Relaxed surfaces of WCoP (Pnma)

Miller indices refer to the conventional cell with roughly a = 5.8 Å, b = 3.6 Å, c = 6.7 Å. A slab's termination, or an adsorbate's site, needn't be the most stable one. Unless it was free, the lattice is the bulk crystal's, which may come from another functional.

A (210) slab with N added as an adsorbate (16 Co, 1 N, 16 P and 16 W atoms), relaxed in RPBE with the first 26 atoms held:
49
Lattice="6.7752 0 0 0 9.533 0 0 0 22.9589" pbc="T T F"
P 5.93 2.073 6.088
P 4.233 6.84 6.088
W 4.704 4.249 6.58
W 5.458 9.016 6.58
Co 3.78 1.538 6.748
Co 6.383 6.304 6.748
Co 0.472 3.881 6.907
Co 2.916 8.647 6.907
P 2.552 3.352 7.233
P 0.835 8.119 7.233
W 1.158 1.127 7.278
W 2.229 5.893 7.278
P 4.162 0.261 8.47
P 6.001 5.027 8.47
W 5.597 2.442 8.605
W 4.566 7.209 8.605
Co 3.839 4.514 9.033
Co 6.324 9.281 9.033
Co 2.912 2.07 9.169
Co 0.476 6.837 9.169
W 1.155 4.104 9.49
W 2.232 8.871 9.49
P 0.815 1.571 9.713
P 2.573 6.338 9.713
P 4.203 3.195 10.746
P 5.96 7.962 10.746
W 4.536 0.662 10.964
W 5.649 5.415 11.004
Co 6.276 2.705 11.305
Co 3.869 7.478 11.26
Co 0.448 0.259 11.427
Co 2.994 5.01 11.418
W 2.202 2.35 11.867
W 1.182 7.077 11.853
P 0.808 4.488 12.021
P 2.606 9.293 11.984
P 5.974 1.386 13.173
P 4.231 6.262 13.151
W 5.635 8.405 13.189
W 4.553 3.641 13.353
Co 3.89 0.892 13.559
Co 6.281 5.66 13.665
Co 2.987 8.029 13.711
Co 0.344 3.26 13.847
W 2.153 5.311 13.832
W 1.335 0.536 13.89
P 2.516 2.668 14.418
P 0.862 7.482 14.365
N 5.75 4.181 14.734

A (210) slab with N added as an adsorbate (16 Co, 1 N, 16 P and 16 W atoms), relaxed in RPBE with the first 26 atoms held:
49
Lattice="6.7752 0 0 0 9.533 0 0 0 22.9589" pbc="T T F"
P 5.93 2.073 6.088
P 4.233 6.84 6.088
W 4.704 4.249 6.58
W 5.458 9.016 6.58
Co 3.78 1.538 6.748
Co 6.383 6.304 6.748
Co 0.472 3.881 6.907
Co 2.916 8.647 6.907
P 2.552 3.352 7.233
P 0.835 8.119 7.233
W 1.158 1.127 7.278
W 2.229 5.893 7.278
P 4.162 0.261 8.47
P 6.001 5.027 8.47
W 5.597 2.442 8.605
W 4.566 7.209 8.605
Co 3.839 4.514 9.033
Co 6.324 9.281 9.033
Co 2.912 2.07 9.169
Co 0.476 6.837 9.169
W 1.155 4.104 9.49
W 2.232 8.871 9.49
P 0.815 1.571 9.713
P 2.573 6.338 9.713
P 4.203 3.195 10.746
P 5.96 7.962 10.746
W 4.545 0.64 10.97
W 5.634 5.413 10.977
Co 6.285 2.68 11.29
Co 3.861 7.458 11.267
Co 0.451 0.263 11.413
Co 2.935 5.02 11.464
W 1.155 7.123 11.843
W 2.243 2.334 11.866
P 0.801 4.503 12.01
P 2.608 9.267 11.989
P 5.887 1.414 13.216
P 4.259 6.211 13.165
W 5.629 8.392 13.184
W 4.519 3.669 13.301
Co 3.818 0.868 13.547
Co 6.353 5.64 13.549
Co 0.428 3.162 13.677
Co 2.994 7.941 13.722
W 1.192 0.345 13.881
W 2.133 5.266 13.974
P 0.854 7.384 14.416
P 2.402 2.386 14.453
N 3.28 3.822 14.906

A (210) slab with N added as an adsorbate (16 Co, 1 N, 16 P and 16 W atoms), relaxed in RPBE with the first 26 atoms held:
49
Lattice="6.7752 0 0 0 9.533 0 0 0 22.9589" pbc="T T F"
P 5.93 2.073 6.088
P 4.233 6.84 6.088
W 4.704 4.249 6.58
W 5.458 9.016 6.58
Co 3.78 1.538 6.748
Co 6.383 6.304 6.748
Co 0.472 3.881 6.907
Co 2.916 8.647 6.907
P 2.552 3.352 7.233
P 0.835 8.119 7.233
W 1.158 1.127 7.278
W 2.229 5.893 7.278
P 4.162 0.261 8.47
P 6.001 5.027 8.47
W 5.597 2.442 8.605
W 4.566 7.209 8.605
Co 3.839 4.514 9.033
Co 6.324 9.281 9.033
Co 2.912 2.07 9.169
Co 0.476 6.837 9.169
W 1.155 4.104 9.49
W 2.232 8.871 9.49
P 0.815 1.571 9.713
P 2.573 6.338 9.713
P 4.203 3.195 10.746
P 5.96 7.962 10.746
W 4.544 0.653 10.969
W 5.616 5.409 10.972
Co 6.318 2.708 11.281
Co 3.847 7.442 11.303
Co 0.448 0.262 11.428
Co 2.914 5.033 11.435
W 2.211 2.332 11.845
W 1.169 7.105 11.815
P 0.811 4.563 12.036
P 2.606 9.268 11.994
P 5.961 1.41 13.2
W 4.611 3.627 13.167
P 4.212 6.127 13.242
W 5.576 8.414 13.163
Co 3.875 0.874 13.545
Co 6.386 5.684 13.596
Co 0.41 3.252 13.704
Co 2.956 7.964 13.708
W 1.325 0.566 13.886
P 2.584 2.686 14.329
P 0.781 7.555 14.308
W 2.166 5.241 14.434
N 2.345 5.442 16.12

A (112) slab (16 Co, 16 P and 16 W atoms), relaxed in RPBE:
48
Lattice="6.9323 0 0 -2.8142 9.2758 0 0 0 22.8394" pbc="T T F"
P 3.213 8.454 7.11
P 2.311 4.708 7.428
P -0.221 7.031 7.428
Co 1.109 8.84 7.511
W 4.27 6.428 7.886
Co 1.477 2.554 7.984
W 5.876 1.472 8.101
Co 4.288 3.711 8.063
P 3.364 1.524 8.23
W -0.154 4.605 8.189
W -1.594 9 8.321
Co 1.749 6.645 8.585
Co -0.57 6.808 9.715
P 0.383 2.652 9.832
P 4.891 4.975 9.805
W 2.408 4.366 9.954
W 1.361 8.938 10.036
Co 6.668 0.543 10.332
W 4.748 2.432 10.314
Co 2.256 1.615 10.354
W 3.742 7.101 10.393
P -1.157 8.708 10.735
P 1.308 6.356 10.768
Co -0.171 4.477 10.882
Co 4.289 4.799 11.958
P 5.275 0.568 12.104
P 2.81 2.92 12.072
W 0.376 2.175 12.447
W -0.63 6.844 12.525
Co 1.862 7.661 12.485
Co -2.55 8.733 12.507
W 2.758 0.338 12.804
W 1.71 4.91 12.885
P -0.772 4.301 13.034
P 3.735 6.624 13.007
Co 4.688 2.468 13.124
Co 2.369 2.631 14.254
W 5.712 0.275 14.518
P 0.754 7.752 14.61
W 4.272 4.671 14.651
W -1.758 7.804 14.738
Co -0.17 5.565 14.776
Co 2.641 6.722 14.855
W -0.152 2.848 14.953
Co 3.009 0.436 15.328
P 4.339 2.244 15.412
P 1.807 4.568 15.412
P 0.905 0.822 15.729

A (112) slab with N added as an adsorbate (16 Co, 1 N, 16 P and 16 W atoms), relaxed in RPBE with the first 27 atoms held:
49
Lattice="6.9323 0 0 -2.8142 9.2758 0 0 0 22.8394" pbc="T T F"
P 3.213 8.454 5.86
P 2.311 4.708 6.178
P -0.221 7.031 6.178
Co 1.109 8.84 6.261
W 4.27 6.428 6.636
Co 1.477 2.554 6.734
Co 4.288 3.711 6.813
W 5.876 1.472 6.851
W -0.154 4.605 6.939
P 3.364 1.524 6.98
W -1.594 9 7.071
Co 1.749 6.645 7.335
Co -0.57 6.808 8.465
P 0.383 2.652 8.582
P 4.891 4.975 8.555
W 2.408 4.366 8.704
W 1.361 8.938 8.786
Co 6.668 0.543 9.082
Co 2.256 1.615 9.104
W 4.748 2.432 9.064
W 3.742 7.101 9.143
P 1.308 6.356 9.518
P -1.157 8.708 9.485
Co -0.171 4.477 9.632
Co 4.289 4.799 10.708
P 2.81 2.92 10.822
P 5.275 0.568 10.854
W 0.372 2.169 11.208
W -0.63 6.848 11.233
Co 1.881 7.664 11.207
Co -2.548 8.707 11.28
W 2.753 0.362 11.55
W 1.695 4.911 11.62
P -0.779 4.314 11.816
P 3.729 6.619 11.789
Co 4.69 2.453 11.88
Co 2.368 2.64 13.01
W 5.686 0.258 13.249
P 0.674 7.785 13.257
W 4.267 4.654 13.475
Co -0.128 5.58 13.568
Co 2.449 6.662 13.568
W -1.838 7.668 13.627
W -0.142 2.732 13.688
Co 2.931 0.423 14.026
P 4.313 2.21 14.178
P 1.776 4.524 14.164
P 0.827 0.693 14.62
N -1.791 5.97 14.613
